Relaxed surfaces of Li5GeAs3 (C2/c)

Miller indices refer to the conventional cell with roughly a = 13.5 Å, b = 6.1 Å, c = 8.7 Å, beta = 108.7°. A slab's termination, or an adsorbate's site, needn't be the most stable one. Unless it was free, the lattice is the bulk crystal's, which may come from another functional.

A (100) slab with H added as an adsorbate (As12Ge4HLi20), relaxed in RPBE with the first 24 atoms held:
37
Lattice="6.1469 0 0 0 8.7763 0 0 0 24.8308" pbc="T T F"
As 2.876 2.2 5.764
Li 4.499 4.285 5.802
As 3.271 6.588 5.764
Li 1.648 8.673 5.802
Li 4.455 0.106 6.035
Li 1.692 4.494 6.035
As 0.07 0.185 7.885
Ge 1.836 1.84 7.899
Li 4.672 2.341 7.929
As 6.077 4.573 7.885
Ge 4.311 6.229 7.899
Li 1.475 6.729 7.929
Li 4.56 0.07 10.002
As 2.944 2.231 10.007
Li 1.587 4.458 10.002
As 3.203 6.619 10.007
Li 4.587 4.346 10.088
Li 1.56 8.734 10.088
Li 1.514 2.179 12.242
Li 4.633 6.567 12.242
Li 4.66 2.066 12.328
As 6.017 4.293 12.324
Li 1.487 6.455 12.328
As 0.13 8.681 12.324
Li 4.482 8.687 14.17
Ge 1.55 8.724 14.323
Li 1.532 4.306 14.359
Ge 4.705 4.334 14.388
As 3.086 2.112 14.473
As 3.063 6.53 14.461
Li 1.303 2.307 16.279
Li 1.287 6.357 16.259
Li 4.689 2.115 16.474
As 5.903 4.337 16.539
Li 4.677 6.555 16.461
As 0.084 8.725 16.481
H 1.301 8.667 17.434

A (100) slab with H added as an adsorbate (As12Ge4HLi20), relaxed in RPBE with the first 24 atoms held:
37
Lattice="6.1469 0 0 0 8.7763 0 0 0 24.8308" pbc="T T F"
As 2.876 2.2 5.764
Li 4.499 4.285 5.802
As 3.271 6.588 5.764
Li 1.648 8.673 5.802
Li 4.455 0.106 6.035
Li 1.692 4.494 6.035
As 0.07 0.185 7.885
Ge 1.836 1.84 7.899
Li 4.672 2.341 7.929
As 6.077 4.573 7.885
Ge 4.311 6.229 7.899
Li 1.475 6.729 7.929
Li 4.56 0.07 10.002
As 2.944 2.231 10.007
Li 1.587 4.458 10.002
As 3.203 6.619 10.007
Li 4.587 4.346 10.088
Li 1.56 8.734 10.088
Li 1.514 2.179 12.242
Li 4.633 6.567 12.242
Li 4.66 2.066 12.328
As 6.017 4.293 12.324
Li 1.487 6.455 12.328
As 0.13 8.681 12.324
Ge 1.444 0.051 14.436
Li 1.452 4.191 14.368
Ge 4.738 4.315 14.418
As 3.113 6.655 14.426
Li 4.728 0.116 14.492
As 3.097 2.168 14.486
H 2.167 5.77 15.306
Li 4.872 6.709 16.342
Li 4.787 2.113 16.48
Li 1.436 2.302 16.477
As 0.239 0.036 16.587
As 5.984 4.408 16.553
Li 1.337 6.565 16.793
